Relaxed structures: W(110) on ZnF2(110) (rutile structure)

The metal film is strained to fit the substrate, and the learned potential PET-MAD placed it. DFT then relaxed the substrate's upper half and the film's two nearest planes, with the rest of the film rigid.

The substrate's slab alone (48 F and 24 Zn atoms), relaxed in r2SCAN+rVV10:
72
Lattice="-6.6226 6.2368 0 -6.6226 -6.2368 0 0 0 29.0461" pbc="T T F"
F -9.934 -0.003 5.5
F -3.312 -0.003 5.5
F -9.934 3.115 5.5
F -3.312 3.115 5.5
F -7.851 -4.679 6.632
F -5.395 -4.679 6.633
Zn -9.934 -1.562 6.641
F -7.851 -1.561 6.632
F -5.395 -1.56 6.633
Zn -3.312 -1.562 6.641
Zn -9.934 1.556 6.641
F -7.851 1.558 6.632
F -5.395 1.558 6.633
Zn -3.312 1.556 6.641
F -7.851 4.676 6.632
F -5.395 4.676 6.633
Zn -6.623 -3.12 6.827
Zn -6.623 -0.001 6.827
Zn -0.001 -0.001 6.827
Zn -6.623 3.117 6.827
F -9.934 -0.001 8.071
F -3.311 -0.001 8.071
F -9.934 3.117 8.071
F -3.311 3.117 8.071
F -6.623 -3.119 8.789
F -6.623 0 8.789
F -0.001 0 8.789
F -6.623 3.118 8.789
Zn -6.623 -4.678 10.085
Zn -3.311 -3.118 10.085
F -11.24 -1.559 10.085
F -8.628 -1.559 10.085
Zn -6.623 -1.559 10.085
F -4.617 -1.559 10.085
F -2.005 -1.559 10.085
Zn -9.934 0 10.085
Zn -3.311 0 10.085
F -11.24 1.559 10.085
F -8.628 1.559 10.085
Zn -6.623 1.559 10.085
F -4.617 1.559 10.085
F -2.005 1.559 10.085
Zn -3.311 3.118 10.085
Zn -6.623 4.678 10.085
F -6.623 -3.119 11.38
F -6.623 0 11.38
F 0 0 11.38
F -6.623 3.118 11.38
F -3.313 -3.12 12.099
F -9.936 -0.001 12.099
F -3.313 -0.001 12.099
F -3.313 3.117 12.099
Zn -6.625 -3.119 13.34
Zn -6.625 -0.001 13.34
Zn -0.002 -0.001 13.34
Zn -6.625 3.118 13.34
F -7.853 -4.678 13.536
F -5.397 -4.678 13.535
Zn -9.936 -1.561 13.528
F -7.853 -1.56 13.536
F -5.397 -1.56 13.535
Zn -3.314 -1.561 13.528
Zn -9.936 1.557 13.528
F -7.853 1.559 13.536
F -5.397 1.558 13.535
Zn -3.314 1.557 13.528
F -7.853 4.677 13.536
F -5.397 4.677 13.535
F -3.314 -3.121 14.668
F -9.937 -0.002 14.668
F -3.314 -0.002 14.668
F -3.314 3.116 14.668

The strained film alone (48 W atoms), relaxed in r2SCAN+rVV10:
48
Lattice="-6.6226 6.2368 0 -6.6226 -6.2368 0 0 0 29.0461" pbc="T T F"
W -5.992 -2.78 16.988
W -8.752 -2.26 16.988
W -3.785 -0.701 16.988
W -6.544 -0.181 16.988
W -9.304 0.339 16.988
W -12.063 0.858 16.988
W -1.577 1.378 16.988
W -4.337 1.898 16.988
W -7.096 2.417 16.988
W -9.856 2.937 16.988
W -4.889 4.496 16.988
W -7.648 5.016 16.988
W -7.096 -3.82 19.177
W -4.889 -1.741 19.177
W -7.648 -1.222 19.177
W -10.407 -0.702 19.177
W -2.681 0.338 19.177
W -5.44 0.857 19.177
W -8.2 1.377 19.177
W -10.959 1.897 19.177
W -3.233 2.936 19.177
W -5.992 3.456 19.177
W -8.752 3.976 19.177
W -6.544 6.055 19.177
W -5.996 -2.782 21.43
W -8.755 -2.262 21.43
W -3.788 -0.703 21.43
W -6.547 -0.183 21.43
W -9.307 0.337 21.43
W -12.066 0.856 21.43
W -1.581 1.376 21.43
W -4.34 1.896 21.43
W -7.099 2.416 21.43
W -9.859 2.935 21.43
W -4.892 4.495 21.43
W -7.651 5.014 21.43
W -7.099 -3.821 23.666
W -4.892 -1.742 23.666
W -7.651 -1.222 23.666
W -10.411 -0.703 23.666
W -2.684 0.337 23.666
W -5.444 0.857 23.666
W -8.203 1.376 23.666
W -10.963 1.896 23.666
W -3.236 2.935 23.666
W -5.995 3.455 23.666
W -8.755 3.975 23.666
W -6.547 6.054 23.666
